Relaxed structures from a DFT study of the etch step (*O)3SiF + FNO(g) → (*O)2SiF2 + *ONO (FNO breaking the Si-O back bond) on α-cristobalite SiO2(101) with 4.9 F per nm²

They can include metastable forms, forms that only their symmetry keeps from distorting, and reference structures, such as a clean host or a free molecule. Many lattices were held, and may come from another functional. Learned potentials proposed many of the starting structures, and made any amorphous part.

A slab (9 F, 8 H, 1 N, 57 O and 32 Si atoms), relaxed in r2SCAN+rVV10 with the first 40 atoms held:
107
Lattice="12.8567 0 0 -2.0524 12.6918 0 0 0 25" pbc="T T F"
H 7.08 2.814 6
H 3.353 5.987 6
H -0.375 9.16 6
H 8.755 12.333 6
H 1.73 0.184 6.474
H 10.859 3.357 6.474
H 7.132 6.53 6.474
H 3.405 9.703 6.474
O 5.86 1.102 7.332
O 2.133 4.275 7.332
O 11.262 7.448 7.332
O 7.535 10.621 7.332
Si 6.589 2.542 7.355
Si 2.862 5.715 7.355
Si -0.866 8.888 7.355
Si 8.264 12.061 7.355
Si 2.254 0.295 7.843
O 9.267 0.518 7.774
Si 11.383 3.467 7.843
O 5.539 3.691 7.774
Si 7.656 6.64 7.843
O 1.812 6.864 7.774
Si 3.929 9.813 7.843
O 10.941 10.037 7.774
O 0 2.816 7.898
O 9.129 5.989 7.898
O 5.402 9.162 7.898
O 1.675 12.335 7.898
Si 5.232 0.017 8.345
O 2.383 1.84 8.29
Si 1.505 3.19 8.345
O 11.512 5.013 8.29
Si 10.634 6.363 8.345
O 7.785 8.186 8.29
Si 6.907 9.536 8.345
O 4.058 11.358 8.29
O 7.806 2.577 8.414
O 4.078 5.75 8.414
O 0.351 8.923 8.414
O 9.481 12.096 8.414
Si 9.104 1.719 8.845
Si 5.376 4.892 8.846
Si 1.65 8.064 8.845
Si 10.779 11.238 8.845
O 10.409 2.674 8.868
O 6.682 5.846 8.868
O 2.954 9.02 8.868
O -0.773 12.193 8.868
O 5.264 0.649 9.832
O 1.544 3.822 9.833
O 10.665 6.981 9.838
O 6.934 10.17 9.833
O 8.899 1.122 10.328
O 5.164 4.299 10.33
O 1.45 7.466 10.331
O 10.58 10.64 10.33
Si 4.744 0.35 11.329
O 0.307 2.076 11.319
Si 1.021 3.524 11.329
O 9.443 5.228 11.348
Si 10.144 6.682 11.336
O 5.695 8.408 11.299
Si 6.402 9.86 11.326
O 1.961 11.599 11.32
O 11.027 0.604 11.82
Si 9.541 1.234 11.808
O 3.688 1.487 11.771
O 7.287 3.783 11.805
Si 5.81 4.427 11.808
O -0.041 4.658 11.763
Si 2.086 7.601 11.812
O 9.08 7.816 11.766
Si -1.645 10.771 11.814
O 5.329 10.972 11.783
O 3.559 6.944 11.851
O -0.17 10.117 11.854
O 2.225 9.15 12.247
Si 12.521 0.967 12.291
O 9.661 2.776 12.277
Si 8.776 4.117 12.307
O 5.955 5.974 12.253
Si 5.064 7.309 12.292
Si 1.334 10.487 12.298
O -1.501 12.318 12.257
O 5.98 0.393 12.362
O 2.245 3.574 12.377
O 11.377 6.75 12.376
O 7.634 9.904 12.369
O 8.617 0.386 12.81
Si 3.54 2.714 12.809
O 4.847 3.645 12.83
Si -0.19 5.885 12.802
O 1.124 6.81 12.834
Si 8.929 9.049 12.798
O 10.242 9.977 12.825
Si 5.208 12.219 12.809
F 12.51 1.535 13.76
F 8.773 4.689 13.778
F 5.078 7.893 13.755
F 1.343 11.051 13.768
F 8.714 8.494 14.25
F 3.313 2.159 14.258
F -0.412 5.322 14.25
F 4.984 11.682 14.267
F 7.135 2.317 14.41
N 8.277 2.343 15.507
O 7.895 2.833 16.443

A slab (9 F, 8 H, 1 N, 57 O and 32 Si atoms), relaxed in r2SCAN+rVV10 with the first 40 atoms held:
107
Lattice="12.8567 0 0 -2.0524 12.6918 0 0 0 25" pbc="T T F"
H 7.08 2.814 6
H 3.353 5.987 6
H -0.375 9.16 6
H 8.755 12.333 6
H 1.73 0.184 6.474
H 10.859 3.357 6.474
H 7.132 6.53 6.474
H 3.405 9.703 6.474
O 5.86 1.102 7.332
O 2.133 4.275 7.332
O 11.262 7.448 7.332
O 7.535 10.621 7.332
Si 6.589 2.542 7.355
Si 2.862 5.715 7.355
Si -0.866 8.888 7.355
Si 8.264 12.061 7.355
Si 2.254 0.295 7.843
O 9.267 0.518 7.774
Si 11.383 3.467 7.843
O 5.539 3.691 7.774
Si 7.656 6.64 7.843
O 1.812 6.864 7.774
Si 3.929 9.813 7.843
O 10.941 10.037 7.774
O 0 2.816 7.898
O 9.129 5.989 7.898
O 5.402 9.162 7.898
O 1.675 12.335 7.898
Si 5.232 0.017 8.345
O 2.383 1.84 8.29
Si 1.505 3.19 8.345
O 11.512 5.013 8.29
Si 10.634 6.363 8.345
O 7.785 8.186 8.29
Si 6.907 9.536 8.345
O 4.058 11.358 8.29
O 7.806 2.577 8.414
O 4.078 5.75 8.414
O 0.351 8.923 8.414
O 9.481 12.096 8.414
Si 9.099 1.719 8.839
Si 5.378 4.893 8.842
Si 1.649 8.065 8.847
Si 10.777 11.238 8.845
O 10.408 2.67 8.871
O 6.683 5.846 8.867
O 2.954 9.019 8.867
O -0.775 12.194 8.868
O 5.272 0.654 9.828
O 1.532 3.805 9.841
O 10.679 6.988 9.835
O 6.976 10.153 9.834
O 8.855 1.128 10.32
O 5.181 4.304 10.329
O 1.448 7.465 10.331
O 10.56 10.652 10.332
Si 0.986 3.537 11.334
O 9.436 5.247 11.33
Si 10.149 6.7 11.328
Si 4.774 0.439 11.351
O 0.245 2.1 11.353
O 5.618 8.615 11.436
Si 6.466 9.994 11.358
O 1.983 11.695 11.411
O 3.717 1.613 11.713
O -0.071 4.687 11.738
O 5.631 11.297 11.739
O 10.959 0.599 11.82
Si 9.479 1.246 11.791
Si 5.794 4.523 11.808
Si 2.072 7.636 11.815
O 9.081 7.825 11.755
O -0.139 10.193 11.78
Si -1.63 10.786 11.801
O 7.258 3.841 11.901
O 3.557 7.005 11.864
O 5.97 6.091 12.156
O 2.186 9.18 12.242
Si 12.454 0.969 12.295
O 9.632 2.793 12.269
Si 8.777 4.159 12.306
Si 5.048 7.406 12.325
Si 1.343 10.543 12.331
O -1.556 12.335 12.266
O 5.998 0.563 12.387
O 2.194 3.604 12.401
O 11.365 6.765 12.387
O 7.711 9.94 12.392
Si 3.535 2.797 12.79
O 4.8 3.795 12.846
Si -0.194 5.902 12.795
O 1.119 6.822 12.832
Si 8.978 9.05 12.802
O 10.315 9.943 12.829
O 8.534 0.526 12.9
Si 4.989 12.153 13.002
F 3.974 10.938 13.412
F 12.387 1.52 13.775
F 8.836 4.687 13.795
F 5.066 7.827 13.84
F 1.201 11.04 13.816
F 3.355 2.199 14.231
F -0.411 5.318 14.237
F 8.766 8.482 14.252
N 8.52 1.532 14.595
F 5.206 12.436 14.619
O 9.415 1.29 15.19

A slab (9 F, 8 H, 1 N, 57 O and 32 Si atoms), relaxed in r2SCAN+rVV10 with the first 40 atoms held:
107
Lattice="12.8567 0 0 -2.0524 12.6918 0 0 0 25" pbc="T T F"
H 7.08 2.814 6
H 3.353 5.987 6
H -0.375 9.16 6
H 8.755 12.333 6
H 1.73 0.184 6.474
H 10.859 3.357 6.474
H 7.132 6.53 6.474
H 3.405 9.703 6.474
O 5.86 1.102 7.332
O 2.133 4.275 7.332
O 11.262 7.448 7.332
O 7.535 10.621 7.332
Si 6.589 2.542 7.355
Si 2.862 5.715 7.355
Si -0.866 8.888 7.355
Si 8.264 12.061 7.355
Si 2.254 0.295 7.843
O 9.267 0.518 7.774
Si 11.383 3.467 7.843
O 5.539 3.691 7.774
Si 7.656 6.64 7.843
O 1.812 6.864 7.774
Si 3.929 9.813 7.843
O 10.941 10.037 7.774
O 0 2.816 7.898
O 9.129 5.989 7.898
O 5.402 9.162 7.898
O 1.675 12.335 7.898
Si 5.232 0.017 8.345
O 2.383 1.84 8.29
Si 1.505 3.19 8.345
O 11.512 5.013 8.29
Si 10.634 6.363 8.345
O 7.785 8.186 8.29
Si 6.907 9.536 8.345
O 4.058 11.358 8.29
O 7.806 2.577 8.414
O 4.078 5.75 8.414
O 0.351 8.923 8.414
O 9.481 12.096 8.414
Si 9.099 1.713 8.847
Si 5.377 4.891 8.847
Si 1.648 8.06 8.844
Si 10.771 11.236 8.842
O 10.402 2.674 8.863
O 6.68 5.849 8.867
O 2.95 9.022 8.87
O -0.776 12.19 8.871
O 1.562 3.864 9.812
O 10.715 7.042 9.81
O 6.93 10.181 9.836
O 5.267 0.614 9.853
O 8.898 1.108 10.334
O 5.208 4.287 10.337
O 1.467 7.41 10.31
O 10.513 10.629 10.314
O 9.482 5.267 11.209
O 11.298 0.786 11.343
Si 10.207 6.7 11.299
Si 4.737 0.355 11.356
Si 1.192 3.576 11.351
O 5.729 8.455 11.351
Si 6.479 9.887 11.359
O 1.909 11.629 11.385
O 0.724 2.043 11.452
O -0.173 10.033 11.649
Si 9.789 1.289 11.672
O 3.751 1.558 11.777
O 7.392 3.786 11.773
Si 5.916 4.436 11.788
O 0.024 4.58 11.828
O 3.604 6.958 11.828
Si 2.109 7.57 11.786
O 9.139 7.799 11.785
Si -1.627 10.713 11.757
O 5.488 11.036 11.894
O 9.85 2.853 12.091
Si 12.671 0.941 12.164
Si 8.903 4.138 12.194
O 6.021 5.992 12.207
O 2.186 9.125 12.184
O -1.436 12.248 12.223
O 2.478 3.792 12.303
O 11.435 6.702 12.343
Si 5.104 7.311 12.292
Si 1.266 10.436 12.259
O 5.953 0.318 12.434
O 7.736 9.899 12.363
Si 3.655 2.805 12.797
Si -0.142 5.849 12.816
O 1.179 6.762 12.824
Si 9.001 9.026 12.818
O 10.329 9.931 12.838
O 9.23 0.42 12.916
O 5.033 3.626 12.867
Si 4.671 11.745 13.072
F 12.341 1.4 13.642
F 3.62 10.697 13.61
F 8.936 4.685 13.672
F 1.021 10.919 13.738
F 5.106 7.833 13.779
F 3.324 2.274 14.237
F -0.387 5.34 14.279
F 8.765 8.484 14.271
N 9.591 1.136 14.387
F 5.394 12.136 14.405
O 9.807 0.339 15.151

A slab (9 F, 8 H, 1 N, 57 O and 32 Si atoms), relaxed in r2SCAN+rVV10 with the first 40 atoms held:
107
Lattice="12.8567 0 0 -2.0524 12.6918 0 0 0 25" pbc="T T F"
H 7.08 2.814 6
H 3.353 5.987 6
H -0.375 9.16 6
H 8.755 12.333 6
H 1.73 0.184 6.474
H 10.859 3.357 6.474
H 7.132 6.53 6.474
H 3.405 9.703 6.474
O 5.86 1.102 7.332
O 2.133 4.275 7.332
O 11.262 7.448 7.332
O 7.535 10.621 7.332
Si 6.589 2.542 7.355
Si 2.862 5.715 7.355
Si -0.866 8.888 7.355
Si 8.264 12.061 7.355
Si 2.254 0.295 7.843
O 9.267 0.518 7.774
Si 11.383 3.467 7.843
O 5.539 3.691 7.774
Si 7.656 6.64 7.843
O 1.812 6.864 7.774
Si 3.929 9.813 7.843
O 10.941 10.037 7.774
O 0 2.816 7.898
O 9.129 5.989 7.898
O 5.402 9.162 7.898
O 1.675 12.335 7.898
Si 5.232 0.017 8.345
O 2.383 1.84 8.29
Si 1.505 3.19 8.345
O 11.512 5.013 8.29
Si 10.634 6.363 8.345
O 7.785 8.186 8.29
Si 6.907 9.536 8.345
O 4.058 11.358 8.29
O 7.806 2.577 8.414
O 4.078 5.75 8.414
O 0.351 8.923 8.414
O 9.481 12.096 8.414
Si 9.104 1.719 8.846
Si 5.376 4.892 8.844
Si 1.649 8.065 8.845
Si 10.779 11.238 8.845
O 10.41 2.673 8.867
O 6.681 5.846 8.868
O 2.954 9.02 8.868
O -0.773 12.193 8.868
O 5.266 0.645 9.834
O 1.545 3.819 9.835
O 10.667 6.984 9.838
O 6.933 10.168 9.834
O 8.902 1.124 10.33
O 5.157 4.301 10.329
O 1.447 7.465 10.33
O 10.578 10.637 10.328
Si 4.739 0.336 11.326
O 0.308 2.066 11.315
Si 1.017 3.516 11.329
O 9.448 5.212 11.324
Si 10.14 6.67 11.332
O 5.685 8.4 11.286
Si 6.396 9.852 11.324
O 1.948 11.59 11.308
O 11.022 0.605 11.832
Si 9.535 1.235 11.815
O 3.683 1.477 11.763
O 7.288 3.789 11.795
Si 5.814 4.429 11.801
O -0.043 4.649 11.766
Si 2.078 7.598 11.814
O 9.073 7.8 11.767
Si -1.654 10.763 11.814
O 5.321 10.962 11.781
O 3.55 6.94 11.856
O -0.179 10.107 11.859
Si 12.519 0.962 12.294
O 9.654 2.775 12.285
Si 8.777 4.12 12.308
O 5.944 5.972 12.261
Si 5.056 7.31 12.289
O 2.217 9.146 12.252
Si 1.324 10.482 12.296
O -1.507 12.31 12.258
O 5.964 0.375 12.371
O 2.243 3.563 12.38
O 11.369 6.737 12.377
O 7.623 9.885 12.372
O 8.606 0.376 12.803
Si 3.542 2.708 12.793
O 4.855 3.634 12.826
Si -0.197 5.876 12.805
O 1.116 6.804 12.832
Si 8.921 9.033 12.799
O 10.23 9.968 12.82
Si 5.201 12.207 12.812
F 5.074 7.903 13.748
F 12.528 1.536 13.761
F 8.768 4.737 13.756
F 1.339 11.061 13.761
F 3.353 2.16 14.256
F 7.249 2.274 14.334
F -0.411 5.315 14.254
F 8.711 8.481 14.252
F 4.974 11.662 14.265
N 6.347 3.052 15.387
O 5.781 2.315 16.018

A slab (9 F, 8 H, 1 N, 57 O and 32 Si atoms), relaxed in r2SCAN+rVV10 with the first 40 atoms held:
107
Lattice="12.8567 0 0 -2.0524 12.6918 0 0 0 25" pbc="T T F"
H 7.08 2.814 6
H 3.353 5.987 6
H -0.375 9.16 6
H 8.755 12.333 6
H 1.73 0.184 6.474
H 10.859 3.357 6.474
H 7.132 6.53 6.474
H 3.405 9.703 6.474
O 5.86 1.102 7.332
O 2.133 4.275 7.332
O 11.262 7.448 7.332
O 7.535 10.621 7.332
Si 6.589 2.542 7.355
Si 2.862 5.715 7.355
Si -0.866 8.888 7.355
Si 8.264 12.061 7.355
Si 2.254 0.295 7.843
O 9.267 0.518 7.774
Si 11.383 3.467 7.843
O 5.539 3.691 7.774
Si 7.656 6.64 7.843
O 1.812 6.864 7.774
Si 3.929 9.813 7.843
O 10.941 10.037 7.774
O 0 2.816 7.898
O 9.129 5.989 7.898
O 5.402 9.162 7.898
O 1.675 12.335 7.898
Si 5.232 0.017 8.345
O 2.383 1.84 8.29
Si 1.505 3.19 8.345
O 11.512 5.013 8.29
Si 10.634 6.363 8.345
O 7.785 8.186 8.29
Si 6.907 9.536 8.345
O 4.058 11.358 8.29
O 7.806 2.577 8.414
O 4.078 5.75 8.414
O 0.351 8.923 8.414
O 9.481 12.096 8.414
Si 9.104 1.719 8.845
Si 5.377 4.892 8.845
Si 1.65 8.065 8.845
Si 10.779 11.238 8.845
O 10.409 2.673 8.868
O 6.681 5.847 8.868
O 2.954 9.021 8.868
O -0.772 12.192 8.867
O 5.269 0.646 9.835
O 1.539 3.811 9.837
O 10.656 6.993 9.836
O 6.939 10.168 9.831
O 8.892 1.124 10.33
O 5.176 4.293 10.329
O 1.451 7.466 10.329
O 10.574 10.643 10.328
Si 4.74 0.35 11.329
O 0.298 2.052 11.319
Si 1.002 3.504 11.328
O 9.399 5.241 11.302
Si 10.119 6.689 11.329
O 5.672 8.425 11.305
Si 6.411 9.863 11.324
O 1.978 11.592 11.324
O 11.011 0.607 11.821
Si 9.539 1.258 11.806
O 3.682 1.487 11.764
Si 5.802 4.43 11.815
O -0.06 4.641 11.755
Si 2.074 7.594 11.816
O 9.054 7.81 11.782
O -0.162 10.124 11.826
Si -1.647 10.76 11.811
O 5.353 11.004 11.76
O 7.272 3.765 11.865
O 3.549 6.939 11.864
O 5.948 5.98 12.246
Si 12.505 0.953 12.307
O 9.673 2.804 12.253
Si 8.778 4.138 12.297
Si 5.054 7.315 12.295
O 2.219 9.141 12.258
Si 1.333 10.483 12.296
O -1.521 12.303 12.272
O 5.966 0.401 12.38
O 2.224 3.562 12.383
O 11.348 6.721 12.375
O 7.634 9.904 12.368
O 8.574 0.471 12.83
Si 3.523 2.711 12.805
O 4.829 3.649 12.831
Si -0.211 5.867 12.795
O 1.101 6.799 12.821
Si 8.927 9.053 12.816
O 10.277 9.919 12.809
Si 5.211 12.234 12.79
F 12.509 1.552 13.762
F 8.797 4.714 13.763
F 5.075 7.893 13.76
F 1.331 11.051 13.765
F -0.419 5.304 14.245
F 3.317 2.147 14.254
F 8.699 8.503 14.267
F 5.019 11.683 14.252
F 8.778 11.712 14.421
N 7.719 11.778 15.6
O 9.537 0.158 15.842

A slab (9 F, 8 H, 1 N, 57 O and 32 Si atoms), relaxed in r2SCAN+rVV10 with the first 40 atoms held:
107
Lattice="12.8567 0 0 -2.0524 12.6918 0 0 0 25" pbc="T T F"
H 7.08 2.814 6
H 3.353 5.987 6
H -0.375 9.16 6
H 8.755 12.333 6
H 1.73 0.184 6.474
H 10.859 3.357 6.474
H 7.132 6.53 6.474
H 3.405 9.703 6.474
O 5.86 1.102 7.332
O 2.133 4.275 7.332
O 11.262 7.448 7.332
O 7.535 10.621 7.332
Si 6.589 2.542 7.355
Si 2.862 5.715 7.355
Si -0.866 8.888 7.355
Si 8.264 12.061 7.355
Si 2.254 0.295 7.843
O 9.267 0.518 7.774
Si 11.383 3.467 7.843
O 5.539 3.691 7.774
Si 7.656 6.64 7.843
O 1.812 6.864 7.774
Si 3.929 9.813 7.843
O 10.941 10.037 7.774
O 0 2.816 7.898
O 9.129 5.989 7.898
O 5.402 9.162 7.898
O 1.675 12.335 7.898
Si 5.232 0.017 8.345
O 2.383 1.84 8.29
Si 1.505 3.19 8.345
O 11.512 5.013 8.29
Si 10.634 6.363 8.345
O 7.785 8.186 8.29
Si 6.907 9.536 8.345
O 4.058 11.358 8.29
O 7.806 2.577 8.414
O 4.078 5.75 8.414
O 0.351 8.923 8.414
O 9.481 12.096 8.414
Si 9.104 1.72 8.844
Si 5.376 4.891 8.846
Si 1.65 8.064 8.846
Si 10.779 11.238 8.845
O 10.409 2.673 8.868
O 6.681 5.846 8.867
O 2.954 9.02 8.868
O -0.773 12.193 8.868
O 5.264 0.647 9.832
O 1.544 3.821 9.833
O 10.668 6.985 9.837
O 6.933 10.169 9.834
O 8.897 1.122 10.327
O 5.163 4.299 10.33
O 1.449 7.467 10.331
O 10.579 10.64 10.33
Si 4.745 0.343 11.329
O 0.318 2.067 11.321
Si 1.027 3.518 11.331
O 9.451 5.214 11.326
Si 10.144 6.671 11.331
O 5.694 8.397 11.289
Si 6.403 9.849 11.325
O 1.965 11.591 11.316
O 11.029 0.604 11.813
Si 9.542 1.233 11.805
O 3.688 1.475 11.775
O 7.291 3.786 11.801
Si 5.812 4.423 11.808
O -0.04 4.647 11.769
Si 2.081 7.598 11.815
O 9.076 7.799 11.768
Si -1.648 10.765 11.814
O 5.328 10.957 11.791
O 3.555 6.942 11.854
O -0.171 10.114 11.853
Si 12.522 0.962 12.292
O 9.659 2.771 12.283
Si 8.78 4.117 12.303
O 5.949 5.969 12.261
Si 5.061 7.306 12.29
O 2.221 9.145 12.256
Si 1.332 10.484 12.299
O -1.506 12.31 12.265
O 5.983 0.385 12.36
O 2.254 3.57 12.376
O 11.373 6.738 12.375
O 7.633 9.889 12.369
O 8.621 0.377 12.805
Si 3.544 2.707 12.81
O 4.856 3.631 12.83
Si -0.193 5.876 12.805
O 1.119 6.804 12.833
Si 8.928 9.034 12.797
O 10.241 9.963 12.82
Si 5.211 12.212 12.806
F 5.077 7.902 13.748
F 12.502 1.534 13.76
F 8.787 4.715 13.762
F 1.341 11.057 13.765
F 3.315 2.154 14.259
F -0.417 5.317 14.254
F 8.715 8.485 14.252
F 4.994 11.694 14.273
F 7.198 2.338 14.397
N 8.392 2.152 15.422
O 7.991 2.108 16.471

A slab (9 F, 8 H, 1 N, 57 O and 32 Si atoms), relaxed in r2SCAN+rVV10 with the first 40 atoms held:
107
Lattice="12.8567 0 0 -2.0524 12.6918 0 0 0 25" pbc="T T F"
H 7.08 2.814 6
H 3.353 5.987 6
H -0.375 9.16 6
H 8.755 12.333 6
H 1.73 0.184 6.474
H 10.859 3.357 6.474
H 7.132 6.53 6.474
H 3.405 9.703 6.474
O 5.86 1.102 7.332
O 2.133 4.275 7.332
O 11.262 7.448 7.332
O 7.535 10.621 7.332
Si 6.589 2.542 7.355
Si 2.862 5.715 7.355
Si -0.866 8.888 7.355
Si 8.264 12.061 7.355
Si 2.254 0.295 7.843
O 9.267 0.518 7.774
Si 11.383 3.467 7.843
O 5.539 3.691 7.774
Si 7.656 6.64 7.843
O 1.812 6.864 7.774
Si 3.929 9.813 7.843
O 10.941 10.037 7.774
O 0 2.816 7.898
O 9.129 5.989 7.898
O 5.402 9.162 7.898
O 1.675 12.335 7.898
Si 5.232 0.017 8.345
O 2.383 1.84 8.29
Si 1.505 3.19 8.345
O 11.512 5.013 8.29
Si 10.634 6.363 8.345
O 7.785 8.186 8.29
Si 6.907 9.536 8.345
O 4.058 11.358 8.29
O 7.806 2.577 8.414
O 4.078 5.75 8.414
O 0.351 8.923 8.414
O 9.481 12.096 8.414
Si 5.375 4.891 8.836
Si 1.65 8.066 8.842
Si 10.782 11.239 8.845
Si 9.102 1.716 8.852
O 10.406 2.673 8.864
O 6.678 5.848 8.869
O 2.956 9.019 8.868
O -0.772 12.194 8.866
O 5.29 0.642 9.84
O 1.53 3.822 9.832
O 10.68 7.022 9.82
O 6.906 10.139 9.845
O 8.912 1.123 10.341
O 5.145 4.258 10.297
O 1.447 7.471 10.327
O 10.599 10.652 10.337
Si 4.738 0.464 11.344
O 0.159 2.153 11.307
Si 0.938 3.568 11.31
O 9.302 5.387 11.287
Si 10.106 6.787 11.309
Si 6.409 9.872 11.355
O 5.784 8.386 11.499
O 2.072 11.674 11.474
O 3.56 1.548 11.616
O -0.089 4.749 11.693
O 9.096 7.978 11.708
O 5.202 10.929 11.708
Si 9.508 1.357 11.826
O 7.271 3.737 11.775
Si 5.783 4.373 11.774
O 3.56 6.962 11.831
Si 2.082 7.618 11.806
Si -1.618 10.849 11.813
O -0.126 10.236 11.857
O 10.942 0.631 11.968
O 9.722 2.937 12.122
Si 8.747 4.213 12.234
O 5.955 5.909 12.212
O 2.229 9.168 12.235
O -1.522 12.41 12.209
Si 12.464 1.028 12.319
O 5.884 0.793 12.431
O 2.138 3.596 12.392
O 11.32 6.797 12.376
Si 5.064 7.231 12.35
O 7.664 10.061 12.354
Si 1.378 10.53 12.36
Si 3.443 2.716 12.73
O 4.773 3.622 12.775
Si -0.232 5.939 12.774
O 1.093 6.854 12.822
Si 8.944 9.177 12.78
O 10.279 10.072 12.849
O 8.485 0.743 12.911
N 4.468 10.72 13.076
Si 7.027 0.991 13.532
F 8.731 4.747 13.712
F 12.551 1.595 13.785
O 5.07 10.125 13.848
F 5 7.602 13.878
F 1.355 10.988 13.865
F 3.277 2.072 14.152
F 6.956 2.426 14.166
F -0.444 5.338 14.207
F 8.696 8.58 14.209
F 6.816 0.006 14.734

A slab (9 F, 8 H, 1 N, 57 O and 32 Si atoms), relaxed in r2SCAN+rVV10 with the first 40 atoms held:
107
Lattice="12.8567 0 0 -2.0524 12.6918 0 0 0 25" pbc="T T F"
H 7.08 2.814 6
H 3.353 5.987 6
H -0.375 9.16 6
H 8.755 12.333 6
H 1.73 0.184 6.474
H 10.859 3.357 6.474
H 7.132 6.53 6.474
H 3.405 9.703 6.474
O 5.86 1.102 7.332
O 2.133 4.275 7.332
O 11.262 7.448 7.332
O 7.535 10.621 7.332
Si 6.589 2.542 7.355
Si 2.862 5.715 7.355
Si -0.866 8.888 7.355
Si 8.264 12.061 7.355
Si 2.254 0.295 7.843
O 9.267 0.518 7.774
Si 11.383 3.467 7.843
O 5.539 3.691 7.774
Si 7.656 6.64 7.843
O 1.812 6.864 7.774
Si 3.929 9.813 7.843
O 10.941 10.037 7.774
O 0 2.816 7.898
O 9.129 5.989 7.898
O 5.402 9.162 7.898
O 1.675 12.335 7.898
Si 5.232 0.017 8.345
O 2.383 1.84 8.29
Si 1.505 3.19 8.345
O 11.512 5.013 8.29
Si 10.634 6.363 8.345
O 7.785 8.186 8.29
Si 6.907 9.536 8.345
O 4.058 11.358 8.29
O 7.806 2.577 8.414
O 4.078 5.75 8.414
O 0.351 8.923 8.414
O 9.481 12.096 8.414
Si 9.102 1.714 8.844
Si 5.376 4.893 8.842
Si 1.647 8.06 8.845
Si 10.772 11.237 8.845
O 10.406 2.67 8.86
O 6.68 5.848 8.865
O 2.952 9.019 8.869
O -0.773 12.185 8.868
O 1.557 3.85 9.818
O 10.72 7.034 9.812
O 6.945 10.159 9.842
O 5.268 0.605 9.861
O 8.911 1.1 10.326
O 5.179 4.296 10.327
O 1.445 7.412 10.308
O 10.502 10.673 10.332
O 9.229 5.484 11.25
Si 4.679 0.369 11.349
O 0.308 2.13 11.3
Si 1.013 3.58 11.309
Si 10.124 6.82 11.289
O 1.825 11.657 11.35
O 5.598 8.555 11.394
Si 6.418 9.95 11.351
O 3.695 1.595 11.715
O -0.072 4.701 11.713
O 9.159 8.043 11.672
Si 9.587 1.442 11.751
Si 5.811 4.489 11.804
Si 2.028 7.603 11.804
O -0.266 10.106 11.776
Si -1.697 10.835 11.8
O 5.49 11.2 11.767
O 11.018 0.698 11.876
O 9.829 3.044 11.884
O 7.284 3.826 11.87
O 3.52 6.993 11.903
Si 8.806 4.25 12.176
O 5.944 6.056 12.178
O 2.092 9.161 12.17
O -1.486 12.386 12.195
Si 12.538 1.03 12.288
Si 5.026 7.373 12.324
Si 1.213 10.494 12.285
O 2.23 3.653 12.368
O 11.304 6.743 12.385
O 7.611 9.961 12.432
O 5.834 0.322 12.493
Si 3.53 2.795 12.783
O 4.838 3.732 12.841
Si -0.246 5.892 12.787
O 1.063 6.823 12.831
Si 8.941 9.154 12.815
O 8.57 1.015 12.945
O 10.201 10.146 12.896
Si 4.666 11.773 13.021
F 3.671 10.627 13.47
F 8.931 4.652 13.698
F 12.587 1.587 13.761
F 5.076 7.851 13.823
F 1.084 11.013 13.765
F 3.311 2.202 14.219
F -0.464 5.293 14.22
F 8.758 8.475 14.217
N 9.189 1.55 14.388
F 5.451 11.971 14.365
O 8.371 1.61 15.162

A slab (9 F, 8 H, 1 N, 57 O and 32 Si atoms), relaxed in r2SCAN+rVV10 with the first 40 atoms held:
107
Lattice="12.8567 0 0 -2.0524 12.6918 0 0 0 25" pbc="T T F"
H 7.08 2.814 6
H 3.353 5.987 6
H -0.375 9.16 6
H 8.755 12.333 6
H 1.73 0.184 6.474
H 10.859 3.357 6.474
H 7.132 6.53 6.474
H 3.405 9.703 6.474
O 5.86 1.102 7.332
O 2.133 4.275 7.332
O 11.262 7.448 7.332
O 7.535 10.621 7.332
Si 6.589 2.542 7.355
Si 2.862 5.715 7.355
Si -0.866 8.888 7.355
Si 8.264 12.061 7.355
Si 2.254 0.294 7.843
O 9.266 0.518 7.774
Si 11.383 3.467 7.843
O 5.539 3.691 7.774
Si 7.656 6.64 7.843
O 1.812 6.864 7.774
Si 3.929 9.813 7.843
O 10.942 10.037 7.774
O 0 2.816 7.898
O 9.129 5.989 7.898
O 5.402 9.162 7.898
O 1.675 12.335 7.898
Si 5.232 0.017 8.345
O 2.383 1.84 8.29
Si 1.505 3.19 8.345
O 11.512 5.013 8.29
Si 10.634 6.363 8.345
O 7.785 8.186 8.29
Si 6.907 9.536 8.345
O 4.058 11.358 8.29
O 7.806 2.577 8.414
O 4.078 5.75 8.414
O 0.351 8.923 8.414
O 9.48 12.096 8.414
Si 9.104 1.716 8.849
Si 5.376 4.892 8.838
Si 1.65 8.066 8.843
Si 10.778 11.238 8.844
O 10.407 2.673 8.866
O 6.68 5.846 8.869
O 2.954 9.02 8.87
O -0.772 12.191 8.868
O 1.54 3.82 9.833
O 10.695 7.021 9.82
O 6.886 10.173 9.836
O 5.304 0.617 9.853
O 8.916 1.112 10.334
O 5.15 4.273 10.307
O 1.449 7.46 10.324
O 10.569 10.648 10.33
O 0.244 2.071 11.279
Si 0.983 3.506 11.313
O 9.395 5.312 11.267
Si 10.165 6.731 11.315
Si 6.443 9.807 11.346
Si 4.78 0.382 11.36
O 5.918 8.265 11.358
O 2.129 11.584 11.463
O 3.592 1.442 11.671
O 7.307 3.729 11.729
O -0.076 4.64 11.746
O -0.117 10.182 11.75
Si 9.548 1.308 11.808
Si 5.809 4.338 11.779
O 3.611 6.968 11.769
Si 2.111 7.57 11.794
O 9.129 7.875 11.764
Si -1.609 10.796 11.791
O 10.989 0.592 11.906
O 5.215 10.735 11.894
O 9.742 2.879 12.148
Si 8.785 4.17 12.219
O -1.496 12.343 12.237
Si 12.505 0.973 12.297
O 5.946 5.853 12.299
Si 5.119 7.222 12.281
O 2.202 9.104 12.284
O 7.719 9.985 12.324
Si 1.358 10.472 12.328
O 2.2 3.538 12.375
O 11.4 6.75 12.357
O 5.937 0.666 12.452
Si 3.488 2.646 12.745
O 4.835 3.522 12.763
Si -0.18 5.867 12.787
O 1.176 6.734 12.805
Si 8.982 9.108 12.794
O 10.328 9.99 12.839
O 8.549 0.65 12.887
Si 7.102 0.92 13.518
N 5.056 10.326 13.483
F 8.746 4.73 13.688
F 12.556 1.568 13.754
F 5.047 7.758 13.766
O 3.992 10.504 13.825
F 1.23 10.972 13.815
F 7.038 2.38 14.098
F 3.304 2.05 14.186
F -0.41 5.322 14.24
F 8.726 8.563 14.243
F 4.871 12.687 14.772
